Relaxed surfaces of ZrGe2 (Cmcm)

Miller indices refer to the conventional cell with roughly a = 3.8 Å, b = 15.0 Å, c = 3.8 Å. A slab's termination, or an adsorbate's site, needn't be the most stable one. Unless it was free, the lattice is the bulk crystal's, which may come from another functional.

A (131) slab (12 Ge and 6 Zr atoms), relaxed in RPBE:
18
Lattice="5.4488 0 0 1.3172 8.654 0 0 0 20.1452" pbc="T T F"
Ge 3.477 6.539 7.328
Ge 0.686 1.106 7.628
Ge 3.506 1.101 7.632
Ge 2.054 4.411 7.615
Zr 4.773 3.757 7.712
Zr 6.177 7.146 7.866
Zr 2.11 2.465 9.935
Ge 6.204 5.257 9.858
Ge 2.079 8.484 10.079
Ge 4.807 8.473 10.066
Zr 3.459 5.838 10.21
Ge 4.814 3.047 10.287
Zr 4.841 1.157 12.279
Zr 0.796 4.546 12.433
Ge 3.515 3.892 12.53
Ge 2.063 7.202 12.513
Ge 4.883 7.198 12.517
Ge 2.092 1.764 12.817

A (131) slab with CO added as an adsorbate (1 C, 12 Ge, 1 O and 6 Zr atoms), relaxed in RPBE with the first 10 atoms held:
20
Lattice="5.4488 0 0 1.3172 8.654 0 0 0 20.1452" pbc="T T F"
Ge 3.477 6.539 6.078
Ge 0.686 1.106 6.378
Ge 3.506 1.101 6.382
Ge 2.054 4.411 6.365
Zr 4.773 3.757 6.462
Zr 6.177 7.146 6.616
Ge 6.204 5.257 8.608
Zr 2.11 2.465 8.685
Ge 2.079 8.484 8.829
Ge 4.807 8.473 8.816
Zr 3.456 5.827 8.974
Ge 4.807 3.05 9.059
Zr 4.845 1.14 11.043
Zr 0.797 4.526 11.23
Ge 4.859 7.22 11.228
Ge 3.524 3.873 11.337
Ge 2.082 7.217 11.263
Ge 2.107 1.728 11.562
C 0.87 5.059 13.453
O 0.907 5.325 14.577

A (131) slab with CO added as an adsorbate (1 C, 12 Ge, 1 O and 6 Zr atoms), relaxed in RPBE with the first 10 atoms held:
20
Lattice="5.4488 0 0 1.3172 8.654 0 0 0 20.1452" pbc="T T F"
Ge 3.477 6.539 6.078
Ge 0.686 1.106 6.378
Ge 3.506 1.101 6.382
Ge 2.054 4.411 6.365
Zr 4.773 3.757 6.462
Zr 6.177 7.146 6.616
Ge 6.204 5.257 8.608
Zr 2.11 2.465 8.685
Ge 2.079 8.484 8.829
Ge 4.807 8.473 8.816
Zr 3.454 5.863 8.898
Ge 4.824 3.043 9.041
Zr 5.011 1.23 11.118
Ge 3.391 3.816 11.102
Zr 6.116 4.525 11.271
Ge 4.84 7.134 11.314
Ge 2.112 7.161 11.266
Ge 2.28 1.175 11.554
C 5.764 2.542 12.669
O 0.756 3.46 13.358
